Relaxed structures: Cmcm ZrSi(010) on R-3m CuRhO2(01-12)

5 cells of ZrSi(010) on 4 of CuRhO2(01-12), with [20-1] along [4-1-3-1]; the film is strained by +3.3% and +0.5% in the plane and −0.7% along its normal. The learned potential PET-MAD placed the film on the substrate, for up to three pairs of terminations. DFT then relaxed up to 6 Å on each side of the interface, with the rest of the substrate held and the rest of the film rigid, and the same atoms of each slab alone.

The interface (36 Cu, 72 O, 36 Rh, 30 Si and 30 Zr atoms), relaxed in r2SCAN+rVV10:
204
Lattice="6.1438 5.9614 0 -6.1438 5.9614 0 0 0 50.4" pbc="T T F"
O -0.004 1.341 7.226
O -3.076 7.302 7.226
O -0.004 7.302 7.226
O 3.068 7.302 7.226
Rh -1.54 2.519 7.698
Rh 1.532 2.519 7.698
Rh -1.54 8.481 7.698
Rh 1.532 8.481 7.698
Cu -3.076 5.627 7.886
Cu -0.004 5.627 7.886
Cu 3.068 5.627 7.886
Cu -0.004 11.588 7.886
O -3.076 3.828 8.219
O -0.004 3.828 8.219
O 3.068 3.828 8.219
O -0.004 9.789 8.219
O -1.535 2.162 9.661
O 1.537 2.162 9.661
O -1.535 8.123 9.661
O 1.537 8.123 9.661
Cu -4.605 6.34 10.123
Cu -1.533 6.34 10.123
Cu 1.539 6.34 10.123
Cu 4.611 6.34 10.123
Rh -3.073 3.388 10.214
Rh -0.001 3.388 10.214
Rh 3.071 3.388 10.214
Rh -0.001 9.349 10.214
O -4.609 4.618 10.76
O -1.537 4.618 10.76
O 1.535 4.618 10.76
O 4.607 4.618 10.76
O 0 2.958 12.222
O -3.072 8.919 12.222
O 0 8.919 12.222
O 3.072 8.919 12.222
Cu 0 1.212 12.766
Rh -1.536 4.193 12.766
Rh 1.536 4.193 12.766
Cu -3.072 7.174 12.766
Cu 0 7.174 12.766
Cu 3.072 7.174 12.766
Rh -1.536 10.155 12.766
Rh 1.536 10.155 12.766
O -3.072 5.428 13.31
O 0 5.429 13.31
O 3.072 5.428 13.31
O 0 11.39 13.31
O -1.536 3.749 14.762
O 1.536 3.749 14.762
O -1.536 9.711 14.762
O 1.536 9.711 14.762
Cu -1.536 2.004 15.306
Cu 1.536 2.004 15.306
Rh -3.072 4.985 15.306
Rh 0 4.985 15.306
Rh 3.072 4.985 15.306
Cu -1.536 7.965 15.306
Cu 1.536 7.965 15.306
Rh 0 10.946 15.306
O -4.608 6.22 15.85
O -1.536 6.22 15.85
O 1.536 6.22 15.85
O 4.608 6.22 15.85
O -3.072 4.541 17.302
O 0 4.541 17.302
O 3.072 4.541 17.302
O 0 10.502 17.302
Cu 0 2.796 17.846
Rh -4.608 5.776 17.846
Rh -1.536 5.776 17.846
Rh 1.536 5.776 17.846
Rh 4.608 5.776 17.846
Cu -3.072 8.757 17.846
Cu 0 8.757 17.846
Cu 3.072 8.757 17.846
O 0 1.05 18.39
O -3.072 7.011 18.39
O 0 7.011 18.39
O 3.072 7.011 18.39
O -4.608 5.332 19.842
O -1.536 5.332 19.842
O 1.536 5.332 19.842
O 4.608 5.332 19.842
Rh 0 0.606 20.386
Cu -1.536 3.587 20.386
Cu 1.536 3.587 20.386
Rh -3.072 6.568 20.386
Rh 0 6.568 20.386
Rh 3.072 6.568 20.386
Cu -1.536 9.548 20.386
Cu 1.536 9.548 20.386
O -1.536 1.841 20.93
O 1.536 1.841 20.93
O -1.536 7.803 20.93
O 1.536 7.803 20.93
O 0 0.163 22.382
O -3.072 6.124 22.382
O 0 6.124 22.382
O 3.072 6.124 22.382
Cu -3.072 4.378 22.926
Cu 0 4.378 22.926
Cu 3.072 4.378 22.926
Rh -4.608 7.359 22.926
Rh -1.536 7.359 22.926
Rh 1.536 7.359 22.926
Rh 4.608 7.359 22.926
Cu 0 10.34 22.926
O 0 2.633 23.47
O -3.072 8.594 23.47
O 0 8.594 23.47
O 3.072 8.594 23.47
O -4.601 6.9 24.918
O -1.525 6.922 24.922
O 1.532 6.899 24.933
O 4.596 6.897 24.908
Cu -4.555 5.143 25.383
Cu 4.569 5.14 25.387
Cu -1.523 5.156 25.395
Rh -0.017 2.171 25.457
Cu 1.52 5.151 25.506
Rh -3.067 8.15 25.463
Rh 3.073 8.147 25.464
Rh 0.012 8.173 25.46
O -1.532 3.426 25.922
O 1.523 3.402 26.042
O -1.542 9.393 25.983
O 1.557 9.397 25.977
O -0.103 1.634 27.388
O -3.028 7.623 27.411
O 3.053 7.648 27.447
O 0.062 7.709 27.429
Cu 0.142 5.898 27.787
Cu -3.053 5.889 27.926
Cu 2.931 5.843 27.987
Rh 1.493 2.694 28.101
Rh -1.55 2.869 28.121
Rh -1.512 8.856 28.114
Rh 1.557 8.893 28.115
O 2.977 3.991 28.522
O 0.042 4.13 28.494
O 0.016 10.176 28.463
Cu 5.69 6.176 28.621
O -2.979 4.22 28.715
Si -4.562 6.918 29.998
Si 0.278 4.659 30.124
Si 2.898 9.101 30.095
Si 3.999 5.864 30.224
Si -0.997 7.886 30.175
Zr 2.822 3.362 30.53
Zr 0.25 10.395 30.508
Zr -0.792 2.105 30.702
Zr -2.257 5.656 30.746
Zr 1.513 6.906 30.703
Zr -3.349 3.327 32.76
Zr 0.311 4.503 32.801
Zr -4.585 6.898 32.816
Zr -0.887 8.094 32.832
Zr 4.018 5.697 32.857
Si -0.909 2.125 33.443
Si 2.78 3.319 33.422
Si -2.136 5.71 33.445
Si 1.557 6.895 33.423
Si 0.337 10.476 33.411
Si -0.288 0.339 34.993
Si -1.517 3.916 34.993
Si 2.169 5.108 34.993
Si -2.746 7.492 34.993
Si 0.941 8.685 34.993
Zr 0.941 2.724 35.637
Zr -3.974 5.109 35.637
Zr -0.288 6.301 35.637
Zr 3.399 7.493 35.637
Zr -1.516 9.878 35.637
Zr -0.289 0.34 37.73
Zr -1.518 3.917 37.73
Zr 2.168 5.109 37.73
Zr -2.747 7.494 37.73
Zr 0.94 8.686 37.73
Si 0.941 2.723 38.375
Si -3.975 5.108 38.375
Si -0.288 6.3 38.375
Si 3.398 7.492 38.375
Si -1.517 9.877 38.375
Si -3.36 3.32 39.943
Si 0.326 4.512 39.943
Si 4.013 5.704 39.943
Si -4.589 6.896 39.943
Si -0.902 8.089 39.943
Zr -0.901 2.126 40.509
Zr 2.785 3.318 40.509
Zr -2.13 5.703 40.509
Zr 1.556 6.895 40.509
Zr 0.328 10.472 40.509
Zr -3.361 3.313 42.712
Zr 0.325 4.505 42.712
Zr 4.011 5.698 42.712
Zr -4.59 6.89 42.712
Zr -0.904 8.082 42.712
Si -0.904 2.121 43.193
Si 2.783 3.313 43.193
Si -2.132 5.698 43.193
Si 1.554 6.89 43.193
Si 0.325 10.467 43.193

The strained slab of Cmcm ZrSi(010) alone (30 Si and 30 Zr atoms), relaxed in r2SCAN+rVV10:
60
Lattice="6.1438 5.9614 0 -6.1438 5.9614 0 0 0 26.88" pbc="T T F"
Si -3.356 3.326 6.893
Si 0.33 4.519 6.893
Si 4.017 5.711 6.893
Si -4.585 6.903 6.893
Si -0.898 8.096 6.893
Zr -0.898 2.135 7.385
Zr 2.788 3.327 7.385
Zr -2.127 5.712 7.385
Zr 1.559 6.904 7.385
Zr 0.331 10.481 7.385
Zr -3.355 3.329 9.598
Zr 0.331 4.521 9.598
Zr 4.017 5.713 9.598
Zr -4.584 6.905 9.598
Zr -0.898 8.098 9.598
Si -0.898 2.136 10.161
Si 2.789 3.329 10.161
Si -2.126 5.713 10.161
Si 1.56 6.906 10.161
Si 0.331 10.482 10.161
Si -0.283 0.349 11.749
Si -1.512 3.926 11.749
Si 2.174 5.118 11.749
Si -2.741 7.502 11.749
Si 0.945 8.695 11.749
Zr 0.946 2.734 12.394
Zr -3.969 5.118 12.394
Zr -0.283 6.311 12.394
Zr 3.404 7.503 12.394
Zr -1.512 9.887 12.394
Zr -0.284 0.35 14.486
Zr -1.513 3.926 14.486
Zr 2.173 5.119 14.486
Zr -2.742 7.503 14.486
Zr 0.944 8.696 14.486
Si 0.945 2.733 15.132
Si -3.97 5.117 15.132
Si -0.283 6.31 15.132
Si 3.403 7.502 15.132
Si -1.512 9.887 15.132
Si -3.355 3.329 16.7
Si 0.331 4.522 16.7
Si 4.018 5.714 16.7
Si -4.584 6.906 16.7
Si -0.898 8.098 16.7
Zr -0.896 2.136 17.266
Zr 2.79 3.328 17.266
Zr -2.125 5.712 17.266
Zr 1.561 6.905 17.266
Zr 0.332 10.482 17.266
Zr -3.356 3.323 19.469
Zr 0.33 4.515 19.469
Zr 4.016 5.707 19.469
Zr -4.585 6.9 19.469
Zr -0.899 8.092 19.469
Si -0.899 2.131 19.949
Si 2.787 3.323 19.949
Si -2.128 5.707 19.949
Si 1.559 6.9 19.949
Si 0.33 10.476 19.949
